Relaxed structures from a DFT study of a free-standing 1.51 nm diameter [2-1-10] nanowire of Ru (P63/mmc); 36 atoms per repeat

They can include metastable forms, forms that only their symmetry keeps from distorting, and reference structures, such as a clean host or a free molecule. Many lattices were held, and may come from another functional.

A wire (36 Ru atoms), relaxed in PBEsol:
36
Lattice="2.7087 0 0 0 25.6 0 0 -12.8 22.1702" pbc="T F F"
Ru 1.354 3.02 4.828
Ru 0 5.226 4.823
Ru 1.354 7.561 4.817
Ru 0 9.76 4.834
Ru 0 8.336 6.849
Ru 1.354 1.437 6.927
Ru 0 3.672 6.856
Ru 1.354 5.994 6.861
Ru 1.354 10.583 6.859
Ru 0 0.642 8.98
Ru 1.354 2.874 8.964
Ru 0 5.222 8.966
Ru 1.354 7.534 8.969
Ru 0 9.86 8.981
Ru 1.354 12.086 9.035
Ru 1.354 1.35 11.085
Ru 0 3.656 11.085
Ru 1.354 5.972 11.085
Ru 0 8.294 11.085
Ru 1.354 10.632 11.085
Ru 0 12.884 11.085
Ru 1.354 12.086 13.135
Ru 0 0.642 13.19
Ru 1.354 2.874 13.206
Ru 0 5.222 13.204
Ru 1.354 7.534 13.201
Ru 0 9.86 13.19
Ru 1.354 1.437 15.243
Ru 0 3.672 15.314
Ru 1.354 5.994 15.309
Ru 0 8.336 15.322
Ru 1.354 10.583 15.312
Ru 1.354 3.02 17.342
Ru 0 5.226 17.348
Ru 0 9.76 17.336
Ru 1.354 7.561 17.354

A wire (36 Ru atoms, net moment 0.4 μB), relaxed in r2SCAN:
36
Lattice="2.7087 0 0 0 25.6 0 0 -12.8 22.1702" pbc="T F F"
Ru 1.354 2.995 4.775
Ru 0 5.215 4.781
Ru 1.354 7.573 4.777
Ru 0 9.789 4.8
Ru 0 3.652 6.821
Ru 1.354 5.995 6.834
Ru 0 8.357 6.82
Ru 1.354 10.62 6.832
Ru 1.354 1.401 6.905
Ru 1.354 2.844 8.944
Ru 0 5.208 8.949
Ru 0 0.592 8.968
Ru 1.354 7.538 8.955
Ru 0 9.88 8.966
Ru 1.354 12.128 9.024
Ru 1.354 1.315 11.085
Ru 0 3.632 11.085
Ru 1.354 5.967 11.085
Ru 0 8.307 11.085
Ru 1.354 10.664 11.085
Ru 0 12.937 11.086
Ru 1.354 12.128 13.144
Ru 0 0.591 13.203
Ru 1.354 2.844 13.226
Ru 0 5.208 13.221
Ru 1.354 7.538 13.215
Ru 0 9.881 13.205
Ru 1.354 1.401 15.265
Ru 0 3.652 15.349
Ru 1.354 5.995 15.337
Ru 1.354 10.621 15.338
Ru 0 8.357 15.35
Ru 1.354 2.996 17.396
Ru 0 5.215 17.389
Ru 1.354 7.573 17.393
Ru 0 9.789 17.371
